Relaxed structures: C2/m ZnV2O6(10-1) on Fm-3m CaF2(110)

2 cells of ZnV2O6(10-1) on 3 of CaF2(110), with [010] along [1-1-2]; the film is strained by +4.7% and −4.9% in the plane and +0.7% along its normal. The learned potential PET-MAD placed the film on the substrate, for up to three pairs of terminations. DFT then relaxed up to 6 Å on each side of the interface, with the rest of the substrate held and the rest of the film rigid, and the same atoms of each slab alone.

The interface (30 Ca, 60 F, 72 O, 24 V and 12 Zn atoms), relaxed in r2SCAN+rVV10:
198
Lattice="3.8374 5.4269 0 -7.6747 5.4269 0 0 0 50.4" pbc="T T F"
F 0.003 1.426 6.588
F -3.834 4 6.596
F 0.003 4 6.596
F -3.835 6.853 6.588
F 0.003 6.853 6.588
F -3.834 9.427 6.596
Ca -1.916 2.713 6.775
Ca -5.753 8.14 6.775
Ca -1.916 8.14 6.775
Ca -7.673 5.427 8.447
Ca -3.836 5.427 8.447
Ca 0.001 5.427 8.447
F -5.754 4.078 8.552
F -1.916 4.078 8.552
F 1.921 4.078 8.552
F -5.754 6.775 8.55
F -1.917 6.775 8.55
F 1.921 6.775 8.55
F 0.001 1.355 10.433
F -3.836 4.071 10.434
F 0.001 4.071 10.434
F -3.836 6.782 10.433
F 0.001 6.782 10.433
F -3.836 9.498 10.434
Ca -1.918 2.713 10.469
Ca 1.919 2.713 10.469
Ca -1.918 8.14 10.469
Ca 0 0 12.363
F -1.919 1.357 12.363
F -5.756 4.07 12.363
F -1.919 4.07 12.363
F 1.919 4.07 12.363
Ca -3.837 5.427 12.363
Ca 0 5.427 12.363
F -5.756 6.784 12.363
F -1.919 6.784 12.363
F 0 1.357 14.282
Ca -1.919 2.713 14.282
Ca 1.919 2.713 14.282
F -3.837 4.07 14.282
F 0 4.07 14.282
F -3.837 6.784 14.282
F 0 6.784 14.282
Ca -1.919 8.14 14.282
F -3.837 9.497 14.282
Ca 0 0 16.201
F -1.919 1.357 16.201
F -5.756 4.07 16.201
F -1.919 4.07 16.201
F 1.919 4.07 16.201
Ca -3.837 5.427 16.201
Ca 0 5.427 16.201
F -5.756 6.784 16.201
F -1.919 6.784 16.201
F 0 1.357 18.119
Ca -1.919 2.713 18.119
Ca 1.919 2.713 18.119
F -3.837 4.07 18.119
F 0 4.07 18.119
F -3.837 6.784 18.119
F 0 6.784 18.119
Ca -1.919 8.14 18.119
F -3.837 9.497 18.119
F -5.755 4.074 20.011
F -1.91 4.075 20.009
F 1.917 4.074 20.032
Ca -3.839 5.432 20.003
Ca 0.013 5.407 20.032
F -1.862 6.772 20.028
F 1.887 6.794 20.041
Ca 3.821 5.421 20.061
F -5.794 6.79 20.101
F -3.815 4.034 21.833
Ca -1.949 2.74 21.93
F -0.042 4.014 21.913
F -3.721 6.747 21.929
Ca -1.882 8.109 21.931
F -3.791 9.423 21.89
Ca 1.923 2.739 22.003
F -0.224 1.27 22.108
F 0.027 6.725 22.131
F 1.94 4.32 23.651
Ca -3.908 5.382 23.734
F -5.762 6.696 23.651
F -1.836 9.431 23.671
F -1.95 3.984 23.835
Ca -0.087 5.283 23.903
Ca -3.672 10.663 23.859
F -2.002 6.644 24.282
F 1.373 6.591 24.977
O -3.986 8.192 25.846
O -6.196 5.351 25.901
O -3.418 5.409 26.038
O -1.127 8.231 26.102
V -2.098 6.715 26.452
O 1.432 4.097 26.592
O -0.79 5.6 26.567
O -0.379 1.602 26.714
V -3.961 3.974 26.906
Zn 1.411 6.445 26.878
Zn -0.55 3.644 27.087
V -4.879 8.668 27.127
O -2.524 3.12 27.225
V -6.81 6 27.245
O -5.5 7.115 27.808
O -3.77 9.901 27.874
O -2.533 7.014 28.007
O -4.695 4.447 28.32
O 1.509 6.136 28.827
O -0.23 3.415 28.994
O 2.45 3.474 29.382
O -7.063 6.165 29.386
O -2.292 4.864 29.89
O -0.44 7.549 29.924
V -5.842 7.342 30.001
V -3.95 10.025 29.984
Zn -2.458 6.961 30.108
Zn -4.389 4.274 30.218
V 0.896 6.625 30.294
V -1.003 3.919 30.367
O -4.483 6.446 30.404
O -2.658 9.052 30.392
O -1.703 2.349 30.938
O 0.245 5.084 30.976
O 1.094 2.398 31.405
O 3.012 5.111 31.405
O -4.049 4.075 32.116
O -2.131 6.789 32.116
O -1.32 4.143 32.493
O 0.599 6.856 32.493
O -6.158 5.451 32.999
O -4.239 8.164 32.999
V -2.019 2.595 33.12
V -0.101 5.309 33.12
Zn 1.371 2.245 33.31
Zn 3.29 4.958 33.31
V -4.828 4.595 33.496
V -2.909 7.309 33.496
O -0.69 1.735 33.616
O 1.229 4.449 33.616
O -3.604 5.76 34.124
O -1.685 8.473 34.124
O -2.796 3.113 34.502
O -0.878 5.827 34.502
O -6.021 7.504 35.213
O -4.102 10.218 35.213
O -5.21 4.858 35.59
O -3.291 7.572 35.59
O -0.454 3.453 36.095
O 1.464 6.166 36.095
V -3.991 6.024 36.217
V -2.072 8.737 36.217
Zn -2.519 2.96 36.407
Zn -0.6 5.674 36.407
V 0.875 2.597 36.593
V 2.794 5.311 36.593
O -2.661 5.164 36.713
O -0.743 7.878 36.713
O 0.181 1.048 37.22
O 2.1 3.762 37.22
O -4.768 6.542 37.599
O -2.849 9.256 37.599
O -2.236 2.793 38.309
O -0.317 5.506 38.309
O 0.541 2.835 38.733
O 2.46 5.548 38.733
V -0.114 1.262 39.347
V 1.804 3.976 39.347
O -4.277 4.213 39.348
O -2.358 6.927 39.348
Zn -4.41 6.34 39.554
Zn -2.491 9.054 39.554
V -2.941 3.277 39.739
V -1.023 5.991 39.739
O -6.482 5.759 39.782
O -4.563 8.473 39.782
O -1.67 4.414 40.329
O 0.249 7.128 40.329
O -0.817 1.766 40.761
O 1.102 4.48 40.761
O -4.295 6.264 41.546
O -2.376 8.977 41.546
O -3.194 3.456 41.877
O -1.275 6.169 41.877
V -1.984 4.634 42.558
V -0.066 7.347 42.558
Zn -0.578 1.607 42.692
Zn 1.341 4.32 42.692
O 1.463 2.195 42.878
O 3.382 4.908 42.878
O -0.649 3.688 43.101
O 1.27 6.402 43.101
V -4.811 6.633 43.058
V -2.893 9.346 43.058
O -5.609 5.162 43.738
O -3.691 7.876 43.738
O -2.808 5.215 43.804
O -0.889 7.928 43.804

The strained slab of C2/m ZnV2O6(10-1) alone (72 O, 24 V and 12 Zn atoms), relaxed in r2SCAN+rVV10:
108
Lattice="3.8374 5.4269 0 -7.6747 5.4269 0 0 0 32" pbc="T T F"
O -6 5.392 7.034
O -4.082 8.106 7.034
O -3.199 5.453 7.127
O -1.28 8.166 7.127
O -0.485 1.491 7.743
O 1.433 4.205 7.743
V -4.001 3.986 7.806
V -2.082 6.699 7.806
O -2.6 2.995 8.006
O -0.681 5.709 8.007
Zn -0.561 3.584 8.15
Zn 1.358 6.297 8.15
V -6.821 5.97 8.285
V -4.902 8.684 8.285
O -5.624 7.159 8.965
O -3.705 9.872 8.965
O -4.534 4.363 9.31
O -2.615 7.077 9.31
O -0.298 3.404 10.082
O 1.621 6.118 10.082
O -7.103 6.169 10.509
O -5.185 8.883 10.509
O -2.317 4.842 11.052
V -5.86 7.325 11.117
O -0.398 7.556 11.053
V -3.941 10.038 11.117
Zn -4.383 4.257 11.309
Zn -2.465 6.971 11.309
V -1.007 3.912 11.492
O -4.524 6.388 11.508
V 0.912 6.626 11.492
O -2.605 9.101 11.508
O -1.681 2.353 12.114
O 0.238 5.067 12.114
O 1.105 2.386 12.543
O 3.023 5.1 12.543
O -4.039 4.064 13.254
O -2.12 6.777 13.254
O -1.309 4.131 13.631
O 0.609 6.844 13.631
O -6.147 5.439 14.136
O -4.229 8.152 14.136
V -2.009 2.583 14.258
V -0.09 5.297 14.258
Zn 1.382 2.233 14.448
Zn 3.301 4.946 14.448
V -4.817 4.583 14.634
V -2.899 7.297 14.634
O -0.679 1.724 14.754
O 1.24 4.437 14.754
O -3.593 5.748 15.261
O -1.674 8.462 15.261
O -2.785 3.102 15.64
O -0.867 5.815 15.64
O -6.01 7.492 16.35
O -4.091 10.206 16.35
O -5.199 4.846 16.728
O -3.281 7.56 16.728
O -0.444 3.441 17.233
O 1.475 6.155 17.233
V -3.98 6.012 17.355
V -2.061 8.726 17.355
Zn -2.508 2.949 17.544
Zn -0.589 5.662 17.544
V 0.886 2.586 17.731
V 2.805 5.299 17.731
O -2.65 5.152 17.851
O -0.732 7.866 17.851
O 0.192 1.037 18.358
O 2.111 3.75 18.358
O -4.757 6.531 18.736
O -2.838 9.244 18.736
O -2.225 2.781 19.447
O -0.306 5.495 19.447
O 0.552 2.823 19.871
O 2.471 5.537 19.871
V -0.103 1.25 20.485
V 1.815 3.964 20.485
O -4.266 4.202 20.485
O -2.347 6.915 20.485
Zn -4.399 6.329 20.692
Zn -2.481 9.042 20.692
V -2.931 3.266 20.877
O -6.471 5.748 20.92
V -1.012 5.979 20.877
O -4.553 8.461 20.92
O -1.659 4.403 21.467
O 0.26 7.116 21.467
O -0.806 1.755 21.899
O 1.113 4.468 21.899
O -4.284 6.252 22.683
O -2.365 8.965 22.683
O -3.183 3.444 23.015
O -1.264 6.158 23.015
V -1.974 4.622 23.695
V -0.055 7.336 23.695
Zn -0.567 1.595 23.829
Zn 1.351 4.309 23.829
O 1.474 2.183 24.016
O 3.393 4.897 24.016
O -0.638 3.677 24.239
O 1.281 6.39 24.239
V -4.8 6.621 24.196
V -2.882 9.334 24.196
O -5.599 5.151 24.876
O -2.797 5.203 24.942
O -3.68 7.864 24.876
O -0.878 7.916 24.942
